Relaxed structures from a DFT study of these cases:
- butanethiol adsorbed on amorphous Si2N2O with 1.7 NH2, 3.4 OH and 3.4 NH per nm²
- the reaction NH2* + BuSH → SBu* + NH3 (BuSH = butanethiol) on amorphous Si2N2O with 1.7 NH2, 3.4 OH and 3.4 NH per nm²
- the reaction BuSH → SBu* + H* (by S-H scission, opening one of the surface's Si-N bonds; BuSH = butanethiol) on amorphous Si2N2O with 1.7 NH2, 3.4 OH and 3.4 NH per nm²
- the reaction OH* + BuSH → SBu* + H2O (BuSH = butanethiol) on amorphous Si2N2O with 1.7 NH2, 3.4 OH and 3.4 NH per nm²

They can include metastable forms and reference structures, such as a clean host or a free molecule. Learned potentials proposed many of the starting structures, and made any amorphous part.

A slab (C4H31N37O18SSi35), relaxed in r2SCAN+rVV10 with the first 43 atoms held:
126
Lattice="10.922 0 0 0.0679 10.7905 0 0 0 32.5" pbc="T T F"
H 0.708 9.594 6
H 10.115 7.177 6.79
N 0.896 10.101 6.853
H 7.609 5.787 6.981
H 4.85 7.588 7.139
H 3.106 3.447 7.18
H 0.412 4.178 7.151
H 6.426 8.573 7.28
H 3.903 5.499 7.486
H 7.761 3.693 7.649
O 9.733 1.228 7.785
H 4.053 0.94 7.923
N 7.094 8.241 7.956
Si 10.594 10.637 7.956
N 2.712 3.195 8.079
Si 4.576 6.609 8.206
Si 7.427 6.565 8.23
Si 10.137 7.73 8.165
N 9.49 9.339 8.226
N 7.232 0.273 8.261
Si 1.631 9.395 8.302
H 3.095 9.39 8.338
N 7.762 3.069 8.437
Si 1.142 3.917 8.402
H 6.286 0.528 8.525
Si 8.35 1.501 8.583
N 0.922 7.84 8.628
Si 3.59 1.934 8.909
Si 7.85 9.495 8.861
N 6.018 6.035 9.082
N 8.939 6.819 9.06
N 0.775 10.541 9.269
N 3.588 7.161 9.469
O 0.424 2.97 9.571
N 1.164 5.246 9.554
Si 1.85 6.815 9.665
O 4.874 2.335 9.835
O 2.588 1.441 10.069
Si 8.107 3.356 10.133
N 8.503 1.684 10.305
N 9.365 4.446 10.44
Si 9.002 6.091 10.548
Si 0.161 4.258 10.594
Si 1.457 0.44 10.609
N 7.659 9.656 10.607
Si 6.165 5.467 10.733
N 6.688 3.829 10.953
Si 3.831 7.169 11.184
Si 7.769 0.535 11.254
Si 5.568 2.566 11.286
O 10.334 6.61 11.293
N 2.099 7.252 11.345
O 2.45 10.031 11.263
N 7.526 6.306 11.408
O 4.794 5.885 11.498
N 0.433 1.039 11.889
N 6.266 1.107 11.96
O 4.392 8.369 12.125
Si 1.807 8.779 12.062
N 0.137 9.109 12.087
O 4.597 3.358 12.296
N 0.427 4.023 12.319
Si 7.962 9.203 12.311
N 8.797 10.723 12.536
Si 10.43 7.637 12.559
Si 10.465 10.616 12.69
Si 0.834 2.421 12.865
N 8.831 7.917 12.983
Si 8.018 6.412 13.055
N 2.451 2.229 13.327
Si 5.91 0.169 13.426
N 6.618 9.324 13.381
Si 3.69 3.361 13.606
Si 3.989 8.966 13.643
Si 10.761 5.065 13.719
N 0.37 6.737 13.709
N 2.318 8.669 13.707
N 4.301 10.673 13.735
N 8.997 5.146 13.77
O 3.206 4.812 14.116
O 10.892 2.159 14.252
O 10.704 10.487 14.325
Si 3.24 1.116 14.405
N 6.915 6.463 14.351
O 6.591 0.96 14.699
Si 6.447 8.114 14.696
O 6.775 3.695 14.826
Si 1.396 7.665 14.772
N 4.377 2.395 14.872
N 4.776 8.194 14.933
Si 7.723 5.016 14.996
N 0.644 4.556 15.142
Si 0.326 0.905 15.232
Si 6.027 2.344 15.37
H 4.251 7.444 15.377
N 2.009 0.661 15.504
Si 2.272 5.001 15.473
H 10.866 9.148 15.479
H 0.297 3.749 15.635
N 2.369 6.673 15.779
O 0.555 8.514 15.884
O 7.359 8.609 15.964
H 7.407 9.566 16.053
H 2.261 10.701 16.161
H 9.262 7.068 16.298
H 3.378 3.39 16.497
O 10.522 1.029 16.672
H 9.582 1.232 16.692
O 2.834 4.155 16.737
H 2.257 6.925 16.755
N 6.346 2.225 17.033
S 8.341 4.939 16.997
C 9.32 6.482 17.213
H 10.357 6.174 17.348
H 5.991 1.452 17.574
H 6.43 3.056 17.599
H 9.535 9.138 17.61
H 7.735 7.484 18.234
C 8.797 7.281 18.393
C 9.537 8.603 18.563
H 10.591 8.416 18.79
H 8.875 6.686 19.31
H 7.866 9.694 19.401
C 8.909 9.471 19.643
H 9.439 10.42 19.751
H 8.917 8.968 20.613

A slab (C4H31N37O18SSi35), relaxed in r2SCAN+rVV10 with the first 43 atoms held:
126
Lattice="10.922 0 0 0.0679 10.7905 0 0 0 32.5" pbc="T T F"
H 0.708 9.594 6
H 10.115 7.177 6.79
N 0.896 10.101 6.853
H 7.608 5.787 6.981
H 4.85 7.588 7.139
H 3.106 3.447 7.18
H 0.412 4.178 7.15
H 6.426 8.573 7.28
H 3.903 5.499 7.486
H 7.761 3.693 7.649
O 9.733 1.228 7.785
H 4.053 0.94 7.923
N 7.094 8.241 7.956
Si 10.594 10.637 7.956
N 2.712 3.195 8.079
Si 4.576 6.609 8.206
Si 7.427 6.565 8.23
Si 10.137 7.73 8.165
N 9.49 9.339 8.226
N 7.232 0.273 8.261
Si 1.631 9.395 8.302
H 3.095 9.39 8.338
N 7.762 3.068 8.437
Si 1.142 3.917 8.402
H 6.286 0.528 8.525
Si 8.35 1.5 8.583
N 0.922 7.84 8.628
Si 3.59 1.934 8.909
Si 7.85 9.495 8.861
N 6.018 6.035 9.082
N 8.939 6.819 9.06
N 0.775 10.541 9.269
N 3.588 7.161 9.469
O 0.424 2.97 9.571
N 1.164 5.246 9.554
Si 1.85 6.815 9.665
O 4.874 2.335 9.835
O 2.588 1.441 10.069
Si 8.107 3.356 10.133
N 8.503 1.684 10.305
N 9.365 4.446 10.44
Si 9.002 6.091 10.548
Si 0.161 4.258 10.594
Si 1.457 0.44 10.609
N 7.658 9.655 10.607
Si 6.165 5.468 10.733
N 6.688 3.829 10.953
Si 3.832 7.169 11.184
Si 7.769 0.534 11.254
Si 5.568 2.567 11.287
O 10.335 6.611 11.292
N 2.1 7.253 11.345
O 2.449 10.032 11.263
N 7.526 6.306 11.408
O 4.795 5.885 11.498
N 0.433 1.039 11.89
N 6.266 1.107 11.96
O 4.393 8.37 12.124
Si 1.807 8.779 12.063
N 0.137 9.11 12.089
O 4.598 3.359 12.297
N 0.427 4.023 12.318
Si 7.962 9.202 12.311
N 8.797 10.723 12.534
Si 10.43 7.637 12.559
Si 10.464 10.616 12.691
Si 0.835 2.421 12.865
N 8.831 7.916 12.983
Si 8.018 6.412 13.055
N 2.452 2.229 13.326
Si 5.911 0.169 13.428
N 6.62 9.324 13.384
Si 3.69 3.362 13.606
Si 3.991 8.966 13.643
Si 10.762 5.065 13.719
N 0.371 6.737 13.709
N 2.319 8.669 13.707
N 4.302 10.673 13.735
N 8.998 5.146 13.77
O 3.207 4.812 14.117
O 10.893 2.16 14.252
N 6.915 6.462 14.35
O 10.699 10.49 14.327
Si 3.241 1.116 14.404
O 6.593 0.962 14.699
Si 6.448 8.112 14.698
O 6.775 3.697 14.827
Si 1.396 7.666 14.772
N 4.378 2.395 14.872
N 4.776 8.192 14.931
Si 7.724 5.018 14.997
N 0.645 4.556 15.142
Si 0.327 0.906 15.233
Si 6.028 2.345 15.37
H 4.25 7.444 15.378
N 2.01 0.66 15.502
Si 2.272 5.002 15.474
H 10.865 9.149 15.478
H 0.3 3.747 15.633
N 2.368 6.674 15.779
O 0.554 8.515 15.883
O 7.358 8.602 15.97
H 7.421 9.56 16.051
H 2.263 10.701 16.161
H 9.229 7.097 16.305
H 3.376 3.389 16.498
O 10.528 1.035 16.675
H 9.592 1.255 16.703
O 2.837 4.158 16.738
H 2.259 6.926 16.755
N 6.346 2.227 17.033
S 8.336 4.953 16.999
C 9.339 6.483 17.197
H 10.38 6.165 17.264
H 5.992 1.453 17.573
H 6.431 3.057 17.6
H 9.569 9.156 17.722
H 7.828 7.478 18.335
C 8.892 7.247 18.431
C 9.677 8.54 18.619
H 10.746 8.316 18.695
H 9.003 6.612 19.318
C 9.217 9.319 19.843
H 8.158 9.578 19.764
H 9.781 10.246 19.959
H 9.343 8.733 20.755

A slab (C4H34N38O18SSi35), relaxed in r2SCAN+rVV10 with the first 43 atoms held:
130
Lattice="10.922 0 0 0.0679 10.7905 0 0 0 32.5" pbc="T T F"
H 0.708 9.594 6
H 10.115 7.177 6.79
N 0.896 10.101 6.853
H 7.608 5.787 6.981
H 4.85 7.588 7.139
H 3.106 3.447 7.18
H 0.412 4.178 7.15
H 6.426 8.573 7.28
H 3.903 5.499 7.486
H 7.761 3.693 7.649
O 9.733 1.228 7.785
H 4.053 0.94 7.923
N 7.094 8.241 7.956
Si 10.594 10.637 7.956
N 2.712 3.195 8.079
Si 4.576 6.609 8.206
Si 7.427 6.565 8.23
Si 10.137 7.73 8.165
N 9.49 9.339 8.226
N 7.232 0.273 8.261
Si 1.631 9.395 8.302
H 3.095 9.39 8.338
N 7.762 3.068 8.436
Si 1.142 3.917 8.402
H 6.286 0.528 8.525
Si 8.35 1.5 8.583
N 0.922 7.84 8.628
Si 3.59 1.934 8.909
Si 7.85 9.495 8.861
N 6.018 6.035 9.082
N 8.939 6.819 9.06
N 0.775 10.541 9.269
N 3.588 7.161 9.469
O 0.424 2.97 9.571
N 1.164 5.246 9.554
Si 1.85 6.815 9.665
O 4.874 2.335 9.835
O 2.588 1.441 10.069
Si 8.107 3.356 10.133
N 8.503 1.684 10.304
N 9.365 4.446 10.44
Si 9.002 6.091 10.548
Si 0.161 4.258 10.594
Si 1.456 0.442 10.608
N 7.654 9.661 10.613
Si 6.164 5.468 10.73
N 6.686 3.829 10.954
Si 3.831 7.176 11.185
Si 7.767 0.539 11.259
Si 5.566 2.567 11.29
O 10.334 6.609 11.293
N 2.1 7.255 11.346
O 2.448 10.034 11.268
N 7.525 6.31 11.39
O 4.798 5.895 11.5
N 0.433 1.044 11.885
N 6.265 1.11 11.974
O 4.387 8.379 12.133
Si 1.796 8.781 12.06
N 0.127 9.11 12.066
O 4.592 3.363 12.293
N 0.42 4.023 12.322
Si 7.958 9.212 12.323
N 8.797 10.73 12.543
Si 10.422 7.643 12.554
Si 10.467 10.617 12.683
Si 0.832 2.422 12.87
Si 8.011 6.414 13.032
N 8.824 7.919 12.978
N 2.451 2.232 13.335
N 6.625 9.331 13.415
Si 5.917 0.179 13.453
Si 3.687 3.37 13.605
Si 3.968 8.988 13.639
Si 10.742 5.075 13.717
N 0.362 6.745 13.705
N 2.299 8.682 13.711
N 8.981 5.16 13.767
N 4.302 10.687 13.766
O 3.199 4.823 14.109
O 10.886 2.148 14.254
N 6.87 6.463 14.285
O 10.74 10.469 14.307
Si 3.242 1.139 14.436
O 6.593 0.98 14.718
Si 6.433 8.091 14.697
O 6.793 3.704 14.787
Si 1.372 7.676 14.777
N 4.383 2.421 14.884
N 4.752 8.203 14.932
Si 7.679 5.058 14.982
N 0.627 4.565 15.143
Si 0.327 0.886 15.232
H 4.219 7.43 15.334
Si 6.042 2.375 15.367
N 2.006 0.719 15.542
Si 2.257 5.011 15.46
H 0.335 3.698 15.565
H 10.788 9.087 15.557
N 2.363 6.683 15.776
O 0.517 8.473 15.919
O 7.296 8.434 16.046
H 2.256 0.152 16.347
H 3.352 3.39 16.485
H 4.613 9.524 16.476
H 9.522 0.964 16.634
N 8.032 5.236 16.623
H 6.965 9.162 16.585
O 10.483 0.986 16.656
O 2.825 4.167 16.728
H 2.185 6.905 16.75
H 8.46 6.099 16.928
N 6.412 2.307 17.028
H 8.357 4.444 17.157
H 4.939 7.244 17.502
H 6.118 1.496 17.556
H 6.28 3.143 17.579
S 4.576 10.183 17.669
H 5.154 4.858 18.089
H 2.905 8.565 18.254
C 4.79 7.527 18.548
C 3.916 8.767 18.618
H 3.186 6.134 18.914
H 5.784 7.759 18.942
C 5.047 5.095 19.149
C 4.189 6.343 19.3
H 4.595 4.234 19.645
H 6.046 5.25 19.563
H 3.821 9.128 19.644
H 4.069 6.598 20.358
